Relaxed structures from a DFT study of B on Si's site at the 90° Shockley partial in Si (Fd-3m)

They can include metastable forms and reference structures, such as a clean host or a free molecule. Learned potentials proposed many of the starting structures, and made any amorphous part.

The defect in the dipole's cell (BSi575), relaxed in r2SCAN:
576
Lattice="18.8433 -18.9121 -0.0004 21.0148 18.9121 -0.0003 0 0 15.3992" pbc="T T T"
Si 23.082 -12.992 0.046
Si 18.667 -12.206 0.042
Si 25.256 -12.156 0.036
Si 11.93 -9.85 0.035
Si 18.637 -9.843 -0.002
Si 14.168 -9.049 0.002
Si 9.705 -5.788 0.049
Si 30.717 5.796 0.049
Si 26.255 9.058 0.002
Si 28.494 9.857 0.035
Si 21.747 12.214 0.042
Si 17.326 13.011 0.048
Si 21.004 -16.153 0.106
Si 16.546 -15.358 0.095
Si 16.45 -12.995 0.051
Si 7.474 -6.655 0.055
Si 9.694 -3.371 0.07
Si 5.06 -2.749 0.113
Si 35.35 2.738 0.103
Si 8.648 2.899 0.129
Si 30.727 3.382 0.067
Si 4.339 3.567 0.105
Si 32.948 6.662 0.053
Si 23.965 12.998 0.052
Si 17.176 15.362 0.058
Si 23.86 15.359 0.097
Si 19.37 16.156 0.087
Si 37.929 -0.397 0.193
Si 2.476 0.401 0.198
Si 35.665 0.376 0.242
Si 4.735 -0.392 0.264
Si 31.382 -0.703 0.485
Si 9.089 0.621 0.534
Si 29.107 -0.637 1.403
Si 11.361 0.631 1.422
Si 15.747 -0.393 1.687
Si 22.424 -0.384 1.747
Si 18.009 0.398 1.748
Si 24.689 0.404 1.683
Si 30.743 -6.778 1.849
Si 26.377 -5.923 1.837
Si 26.461 -3.586 1.791
Si 13.15 -3.472 1.824
Si 19.907 -3.537 1.824
Si 28.684 -2.911 1.767
Si 15.452 -2.74 1.817
Si 22.145 -2.734 1.812
Si 18.287 2.749 1.81
Si 24.979 2.75 1.815
Si 11.777 2.914 1.781
Si 27.28 3.479 1.82
Si 13.991 3.602 1.797
Si 20.524 3.552 1.821
Si 14.053 5.942 1.838
Si 15.293 -9.841 1.931
Si 21.948 -9.843 1.917
Si 28.523 -9.793 1.861
Si 17.525 -9.056 1.918
Si 24.145 -9.036 1.904
Si 17.561 -6.691 1.875
Si 24.17 -6.691 1.863
Si 13.085 -5.854 1.88
Si 19.794 -5.899 1.865
Si 20.631 5.913 1.863
Si 27.34 5.861 1.878
Si 16.254 6.726 1.855
Si 22.865 6.701 1.873
Si 9.687 6.803 1.857
Si 16.269 9.076 1.89
Si 22.897 9.066 1.918
Si 11.907 9.818 1.86
Si 25.129 9.848 1.931
Si 18.473 9.86 1.915
Si 17.688 -16.146 2.027
Si 19.888 -15.353 2.022
Si 13.088 -13.028 1.982
Si 19.783 -12.995 1.973
Si 15.314 -12.214 1.97
Si 21.982 -12.199 1.964
Si 10.814 -9.026 1.961
Si 10.827 -6.621 1.963
Si 32.924 -5.966 1.957
Si 6.316 -5.887 1.985
Si 32.835 -3.635 1.962
Si 6.24 -3.514 2.024
Si 34.978 -2.772 2.03
Si 8.463 -2.649 2.032
Si 31.955 2.634 2.018
Si 5.437 2.768 2.041
Si 34.175 3.508 2.016
Si 7.567 3.662 2.042
Si 7.508 5.993 1.968
Si 29.597 6.629 1.961
Si 29.609 9.034 1.962
Si 18.432 12.214 1.96
Si 25.103 12.219 1.97
Si 20.63 13.005 1.971
Si 20.501 15.361 2.008
Si 22.708 16.149 2.023
Si 1.4 -0.401 2.115
Si 39.005 0.404 2.111
Si 34.619 -0.424 2.208
Si 5.803 0.421 2.213
Si 8.084 -0.311 2.394
Si 32.333 0.288 2.356
Si 12.374 -0.303 3.417
Si 28.074 0.303 3.399
Si 25.773 -0.396 3.58
Si 14.669 0.409 3.587
Si 29.658 -3.747 3.735
Si 16.557 -3.537 3.748
Si 23.22 -3.526 3.737
Si 18.82 -2.748 3.746
Si 25.447 -2.74 3.708
Si 12.024 -2.645 3.74
Si 19.088 -0.395 3.68
Si 21.345 0.41 3.678
Si 28.405 2.647 3.735
Si 14.998 2.754 3.714
Si 21.612 2.762 3.743
Si 17.219 3.549 3.736
Si 23.875 3.548 3.746
Si 10.773 3.76 3.732
Si 18.639 -9.841 3.848
Si 25.228 -9.823 3.835
Si 20.854 -9.047 3.837
Si 27.425 -9.046 3.789
Si 14.199 -6.667 3.809
Si 20.889 -6.687 3.794
Si 27.431 -6.726 3.769
Si 29.652 -6.052 3.768
Si 16.454 -5.901 3.795
Si 23.105 -5.884 3.782
Si 17.32 5.91 3.777
Si 23.972 5.912 3.794
Si 10.779 6.065 3.771
Si 12.998 6.745 3.768
Si 19.538 6.703 3.792
Si 26.227 6.675 3.808
Si 13 9.066 3.788
Si 19.567 9.062 3.835
Si 15.197 9.846 3.833
Si 21.783 9.853 3.846
Si 16.551 -15.353 3.945
Si 16.453 -12.992 3.9
Si 23.081 -12.992 3.896
Si 18.669 -12.203 3.892
Si 25.255 -12.157 3.886
Si 11.93 -9.852 3.884
Si 14.169 -9.049 3.851
Si 7.473 -6.656 3.905
Si 9.704 -5.788 3.9
Si 9.693 -3.372 3.921
Si 31.787 -2.889 3.945
Si 30.734 3.37 3.911
Si 30.72 5.789 3.895
Si 32.949 6.659 3.901
Si 26.255 9.057 3.851
Si 28.494 9.857 3.886
Si 15.161 12.179 3.882
Si 21.748 12.215 3.89
Si 17.34 13.002 3.896
Si 23.965 12.998 3.901
Si 23.855 15.358 3.942
Si 21.003 -16.154 3.956
Si 5.056 -2.75 3.96
Si 37.94 -0.395 4.046
Si 2.474 0.4 4.047
Si 35.353 2.752 3.958
Si 8.647 2.897 3.979
Si 4.338 3.566 3.955
Si 17.228 15.353 3.95
Si 19.407 16.158 3.954
Si 4.733 -0.394 4.113
Si 35.683 0.397 4.109
Si 31.34 -0.616 4.368
Si 9.088 0.619 4.385
Si 29.073 -0.619 5.268
Si 11.36 0.629 5.273
Si 15.746 -0.392 5.537
Si 24.692 0.402 5.531
Si 28.662 -2.899 5.637
Si 22.427 -0.384 5.596
Si 18.009 0.402 5.597
Si 11.776 2.912 5.631
Si 13.991 3.6 5.648
Si 28.522 -9.794 5.713
Si 30.739 -6.782 5.71
Si 17.562 -6.69 5.725
Si 24.171 -6.69 5.713
Si 13.085 -5.854 5.729
Si 19.796 -5.898 5.714
Si 26.378 -5.921 5.69
Si 26.446 -3.583 5.65
Si 13.149 -3.473 5.673
Si 19.914 -3.537 5.674
Si 15.451 -2.739 5.666
Si 22.155 -2.734 5.662
Si 24.98 2.749 5.664
Si 18.284 2.755 5.66
Si 27.281 3.478 5.669
Si 20.523 3.553 5.671
Si 14.053 5.939 5.69
Si 20.63 5.913 5.714
Si 27.341 5.859 5.727
Si 16.258 6.711 5.712
Si 22.863 6.702 5.723
Si 9.686 6.801 5.708
Si 11.906 9.814 5.713
Si 13.09 -13.021 5.834
Si 19.783 -12.995 5.824
Si 15.316 -12.212 5.82
Si 21.982 -12.199 5.814
Si 15.294 -9.839 5.781
Si 21.948 -9.843 5.767
Si 17.526 -9.055 5.768
Si 10.815 -9.028 5.811
Si 24.145 -9.035 5.755
Si 10.827 -6.622 5.812
Si 32.918 -5.973 5.817
Si 6.315 -5.887 5.835
Si 7.507 5.993 5.818
Si 29.6 6.622 5.81
Si 29.611 9.029 5.81
Si 16.277 9.056 5.755
Si 22.895 9.067 5.768
Si 25.128 9.848 5.78
Si 18.476 9.855 5.766
Si 18.436 12.21 5.815
Si 25.102 12.22 5.821
Si 20.635 13.003 5.824
Si 17.689 -16.145 5.879
Si 19.888 -15.352 5.873
Si 32.849 -3.642 5.889
Si 6.234 -3.514 5.875
Si 34.984 -2.762 5.89
Si 8.459 -2.649 5.882
Si 31.958 2.651 5.877
Si 5.436 2.767 5.89
Si 34.179 3.518 5.872
Si 7.566 3.661 5.892
Si 20.523 15.359 5.873
Si 22.723 16.15 5.88
Si 1.405 -0.401 5.967
Si 39.011 0.406 5.966
Si 34.622 -0.415 6.059
Si 5.8 0.42 6.063
Si 8.082 -0.311 6.244
Si 32.341 0.313 6.232
Si 12.375 -0.303 7.267
Si 28.058 0.31 7.264
Si 25.765 -0.395 7.436
Si 14.67 0.409 7.438
Si 19.088 -0.394 7.528
Si 21.347 0.41 7.527
Si 27.426 -9.044 7.64
Si 20.89 -6.686 7.644
Si 27.432 -6.724 7.621
Si 29.653 -6.047 7.627
Si 16.453 -5.901 7.644
Si 23.106 -5.883 7.634
Si 29.661 -3.742 7.593
Si 16.556 -3.537 7.596
Si 23.223 -3.526 7.595
Si 18.819 -2.748 7.592
Si 25.452 -2.74 7.576
Si 12.024 -2.645 7.59
Si 28.402 2.652 7.589
Si 14.998 2.753 7.566
Si 21.613 2.762 7.592
Si 17.219 3.549 7.591
Si 23.875 3.548 7.594
Si 10.773 3.76 7.582
Si 17.32 5.909 7.637
Si 23.972 5.912 7.642
Si 10.78 6.065 7.622
Si 12.999 6.745 7.619
Si 19.538 6.702 7.644
Si 13.001 9.065 7.642
Si 23.082 -12.992 7.746
Si 18.669 -12.203 7.742
Si 25.256 -12.157 7.736
Si 11.93 -9.852 7.735
Si 18.639 -9.841 7.698
Si 25.228 -9.822 7.686
Si 14.168 -9.05 7.701
Si 20.855 -9.047 7.687
Si 14.199 -6.667 7.659
Si 9.704 -5.788 7.749
Si 30.719 5.788 7.749
Si 26.227 6.675 7.656
Si 19.567 9.062 7.689
Si 26.255 9.057 7.7
Si 15.197 9.845 7.687
Si 21.782 9.853 7.699
Si 28.494 9.857 7.733
Si 15.162 12.179 7.743
Si 21.747 12.215 7.746
Si 17.34 13.001 7.746
Si 21.003 -16.154 7.807
Si 16.551 -15.353 7.797
Si 16.453 -12.992 7.751
Si 7.473 -6.656 7.754
Si 9.692 -3.372 7.769
Si 5.056 -2.75 7.816
Si 35.353 2.751 7.812
Si 8.647 2.897 7.829
Si 30.733 3.369 7.772
Si 4.338 3.566 7.805
Si 32.949 6.659 7.754
Si 23.964 12.998 7.753
Si 17.229 15.353 7.809
Si 23.854 15.358 7.803
Si 19.408 16.158 7.809
Si 31.789 -2.893 7.861
Si 37.939 -0.396 7.898
Si 2.475 0.4 7.9
Si 4.733 -0.394 7.966
Si 35.682 0.395 7.966
Si 31.343 -0.612 8.228
Si 9.088 0.619 8.234
Si 29.077 -0.615 9.12
Si 11.36 0.63 9.123
Si 15.747 -0.394 9.386
Si 22.424 -0.383 9.448
Si 18.011 0.398 9.447
Si 24.688 0.405 9.387
Si 26.382 -5.917 9.543
Si 26.473 -3.578 9.514
Si 13.15 -3.473 9.522
Si 19.907 -3.537 9.522
Si 28.7 -2.898 9.516
Si 15.452 -2.74 9.515
Si 22.144 -2.733 9.511
Si 18.287 2.749 9.51
Si 24.978 2.751 9.515
Si 11.776 2.913 9.482
Si 27.279 3.481 9.521
Si 13.991 3.602 9.499
Si 20.524 3.552 9.521
Si 14.053 5.942 9.542
Si 15.293 -9.841 9.631
Si 21.95 -9.842 9.618
Si 28.524 -9.792 9.564
Si 17.525 -9.056 9.618
Si 24.148 -9.033 9.606
Si 30.745 -6.777 9.568
Si 17.561 -6.691 9.574
Si 24.174 -6.688 9.564
Si 13.085 -5.854 9.579
Si 19.794 -5.898 9.563
Si 20.631 5.912 9.564
Si 27.34 5.862 9.578
Si 16.254 6.725 9.568
Si 22.865 6.701 9.573
Si 9.687 6.804 9.559
Si 16.269 9.076 9.621
Si 22.897 9.065 9.618
Si 11.907 9.819 9.565
Si 25.129 9.847 9.63
Si 18.473 9.859 9.618
Si 17.688 -16.147 9.731
Si 19.888 -15.352 9.724
Si 13.087 -13.028 9.685
Si 19.784 -12.995 9.674
Si 15.314 -12.215 9.67
Si 21.983 -12.198 9.665
Si 10.814 -9.026 9.66
Si 10.827 -6.621 9.661
Si 32.926 -5.967 9.68
Si 6.316 -5.887 9.685
Si 6.239 -3.514 9.725
Si 34.979 -2.776 9.749
Si 8.462 -2.649 9.732
Si 31.956 2.631 9.739
Si 5.438 2.768 9.74
Si 34.175 3.508 9.727
Si 7.567 3.662 9.742
Si 7.508 5.994 9.668
Si 29.597 6.629 9.659
Si 29.609 9.033 9.659
Si 18.43 12.213 9.671
Si 25.103 12.219 9.671
Si 20.629 13.004 9.677
Si 20.5 15.36 9.74
Si 22.708 16.148 9.738
Si 32.837 -3.639 9.818
Si 1.401 -0.402 9.819
Si 39.006 0.404 9.821
Si 34.62 -0.427 9.912
Si 5.803 0.421 9.913
Si 8.084 -0.311 10.094
Si 32.337 0.287 10.107
Si 12.375 -0.303 11.117
Si 28.067 0.312 11.119
Si 25.769 -0.393 11.288
Si 14.67 0.408 11.287
Si 16.556 -3.537 11.447
Si 23.213 -3.526 11.439
Si 18.818 -2.748 11.443
Si 25.437 -2.737 11.417
Si 12.025 -2.646 11.44
Si 19.088 -0.396 11.379
Si 21.346 0.41 11.379
Si 28.401 2.655 11.44
Si 14.998 2.752 11.415
Si 21.613 2.762 11.443
Si 17.22 3.546 11.438
Si 23.875 3.548 11.446
Si 10.774 3.763 11.433
Si 18.637 -9.843 11.548
Si 25.232 -9.82 11.536
Si 20.853 -9.048 11.536
Si 27.429 -9.04 11.49
Si 14.199 -6.667 11.508
Si 20.887 -6.687 11.493
Si 27.437 -6.721 11.471
Si 29.655 -6.038 11.483
Si 16.453 -5.901 11.494
Si 23.103 -5.884 11.482
Si 29.739 -3.734 11.468
Si 17.322 5.905 11.483
Si 23.972 5.912 11.493
Si 10.781 6.069 11.472
Si 19.538 6.703 11.493
Si 26.227 6.676 11.508
Si 13 6.751 11.47
Si 13.004 9.072 11.494
Si 19.567 9.063 11.538
Si 21.783 9.852 11.548
Si 16.546 -15.358 11.648
Si 16.45 -12.995 11.601
Si 23.083 -12.991 11.596
Si 18.667 -12.205 11.592
Si 25.257 -12.155 11.586
Si 11.93 -9.85 11.584
Si 14.168 -9.049 11.551
Si 7.474 -6.656 11.604
Si 9.705 -5.788 11.599
Si 9.694 -3.372 11.619
Si 30.728 3.381 11.617
Si 30.717 5.796 11.596
Si 32.948 6.662 11.602
Si 26.255 9.057 11.551
Si 15.186 9.884 11.553
Si 28.494 9.857 11.584
Si 15.131 12.229 11.643
Si 21.747 12.214 11.594
Si 17.324 13.01 11.596
Si 23.964 12.998 11.602
Si 23.86 15.358 11.648
Si 21.005 -16.153 11.657
Si 5.06 -2.749 11.663
Si 2.476 0.401 11.749
Si 35.35 2.738 11.667
Si 8.648 2.899 11.679
Si 4.34 3.568 11.655
Si 17.173 15.358 11.705
Si 19.367 16.154 11.677
Si 4.735 -0.392 11.815
Si 37.93 -0.398 11.751
Si 35.669 0.377 11.828
Si 31.907 -2.978 11.907
Si 31.366 -0.679 12.101
Si 9.089 0.62 12.084
Si 29.085 -0.637 12.966
Si 11.361 0.63 12.972
Si 15.747 -0.393 13.236
Si 24.691 0.404 13.238
Si 26.441 -3.588 13.348
Si 28.657 -2.914 13.334
Si 22.426 -0.384 13.298
Si 18.009 0.399 13.297
Si 11.777 2.913 13.331
Si 13.991 3.6 13.348
Si 28.541 -9.772 13.412
Si 17.561 -6.69 13.424
Si 24.167 -6.693 13.412
Si 30.796 -6.731 13.409
Si 13.085 -5.854 13.429
Si 19.795 -5.898 13.414
Si 26.372 -5.924 13.389
Si 13.15 -3.473 13.373
Si 19.908 -3.537 13.373
Si 15.451 -2.74 13.365
Si 22.146 -2.734 13.361
Si 18.287 2.75 13.36
Si 24.978 2.751 13.365
Si 27.278 3.481 13.373
Si 20.524 3.552 13.371
Si 14.053 5.94 13.389
Si 20.631 5.913 13.413
Si 27.34 5.862 13.429
Si 16.257 6.715 13.411
Si 22.865 6.702 13.423
Si 9.695 6.819 13.408
Si 11.927 9.856 13.413
Si 13.089 -13.019 13.533
Si 19.782 -12.995 13.523
Si 15.315 -12.211 13.52
Si 21.981 -12.199 13.514
Si 15.294 -9.839 13.48
Si 21.947 -9.844 13.467
Si 17.526 -9.055 13.467
Si 10.814 -9.026 13.51
Si 24.143 -9.037 13.455
Si 10.827 -6.621 13.512
Si 6.316 -5.887 13.535
Si 32.907 -5.704 13.527
Si 7.515 6.002 13.517
Si 29.597 6.629 13.51
Si 29.61 9.033 13.51
Si 16.273 9.062 13.455
Si 22.897 9.066 13.468
Si 25.129 9.847 13.48
Si 18.472 9.862 13.466
Si 18.426 12.218 13.515
Si 25.104 12.219 13.521
Si 20.629 13.003 13.524
Si 17.689 -16.147 13.579
Si 19.889 -15.353 13.573
B 32.852 -3.655 13.592
Si 6.24 -3.514 13.574
Si 34.723 -2.867 13.593
Si 8.463 -2.649 13.581
Si 31.952 2.662 13.578
Si 5.441 2.772 13.59
Si 34.174 3.52 13.571
Si 7.571 3.668 13.591
Si 20.517 15.36 13.573
Si 22.719 16.15 13.58
Si 1.403 -0.401 13.667
Si 39.008 0.405 13.666
Si 34.582 -0.474 13.756
Si 5.804 0.423 13.763
Si 8.085 -0.311 13.944
Si 32.334 0.334 13.937
Si 12.375 -0.303 14.967
Si 28.075 0.303 14.96
Si 25.774 -0.396 15.136
Si 14.67 0.408 15.137
Si 19.088 -0.396 15.229
Si 21.345 0.41 15.228
Si 27.427 -9.044 15.337
Si 20.887 -6.688 15.344
Si 27.431 -6.726 15.317
Si 29.649 -6.045 15.308
Si 16.453 -5.901 15.344
Si 23.103 -5.885 15.332
Si 29.705 -3.743 15.268
Si 16.555 -3.537 15.297
Si 23.214 -3.526 15.291
Si 31.894 -2.982 15.304
Si 18.818 -2.748 15.293
Si 25.438 -2.739 15.265
Si 12.025 -2.646 15.29
Si 28.403 2.649 15.287
Si 14.998 2.753 15.265
Si 21.612 2.762 15.293
Si 17.22 3.546 15.288
Si 23.874 3.548 15.296
Si 10.774 3.763 15.281
Si 17.322 5.905 15.331
Si 23.972 5.912 15.343
Si 10.781 6.069 15.32
Si 19.538 6.703 15.342
Si 13 6.75 15.316
Si 13.003 9.071 15.335
Si 25.229 -9.823 15.384
Si 20.853 -9.048 15.386
Si 14.199 -6.667 15.359
Si 26.227 6.676 15.358
Si 19.567 9.063 15.385
Si 15.187 9.883 15.366
Si 21.784 9.852 15.397
Si 15.134 12.227 15.388
